Relaxed structures: R-3m SnSb2Te4(0001) on P-3m1 Ag2BaS2(0001)

1 cell of SnSb2Te4(0001) on 1 of Ag2BaS2(0001), with [11-20] along [11-20]; the film is strained by +0.4% and +0.4% in the plane and −0.5% along its normal. The learned potential PET-MAD placed the film on the substrate, for up to three pairs of terminations. DFT then relaxed up to 6 Å on each side of the interface, with the rest of the substrate held and the rest of the film rigid, and the same atoms of each slab alone.

The interface (8 Ag, 4 Ba, 8 S, 4 Sb, 2 Sn and 8 Te atoms), relaxed in r2SCAN+rVV10:
34
Lattice="4.3526 0 0 -2.1763 3.7695 0 0 0 69.12" pbc="T T F"
Ag 2.178 1.256 7.336
S 0.001 2.513 7.809
Ba 0.002 0 9.738
S 2.179 1.255 11.581
Ag 0 2.513 12.465
Ag 2.176 1.256 14.245
S 0 2.513 15.113
Ba 0 0 16.956
S 2.176 1.256 18.8
Ag 0 2.513 19.668
Ag 2.176 1.256 21.448
S 0 2.513 22.316
Ba 0 0 24.159
S 2.176 1.256 26.003
Ag 0 2.513 26.871
Ag 2.176 1.256 28.651
S 0.002 2.508 29.522
Ba 2.18 3.763 31.367
S 2.181 1.248 33.272
Ag 0.015 2.498 33.91
Te -0.134 2.575 36.747
Sb 4.168 0.089 38.405
Te 2.042 1.315 40.359
Sn -0.152 2.582 42.246
Te 4.201 0.069 44.117
Sb 2.025 1.326 46.082
Te -0.152 2.582 47.731
Te 4.201 0.069 50.791
Sb 2.025 1.326 52.44
Te -0.152 2.582 54.405
Sn 4.201 0.069 56.276
Te 2.023 1.328 58.139
Sb -0.148 2.588 60.115
Te 4.203 0.073 61.771

The strained slab of R-3m SnSb2Te4(0001) alone (4 Sb, 2 Sn and 8 Te atoms), relaxed in r2SCAN+rVV10:
14
Lattice="4.3526 0 0 -2.1763 3.7695 0 0 0 38.4" pbc="T T F"
Te -0.125 2.566 6.684
Sb 4.179 0.082 8.337
Te 2.05 1.308 10.296
Sn -0.146 2.574 12.181
Te 4.207 0.061 14.051
Sb 2.031 1.318 16.016
Te -0.146 2.574 17.665
Te 4.207 0.061 20.725
Sb 2.031 1.318 22.374
Te -0.146 2.574 24.339
Sn 4.207 0.061 26.21
Te 2.029 1.32 28.073
Sb -0.142 2.581 30.049
Te 4.209 0.065 31.705
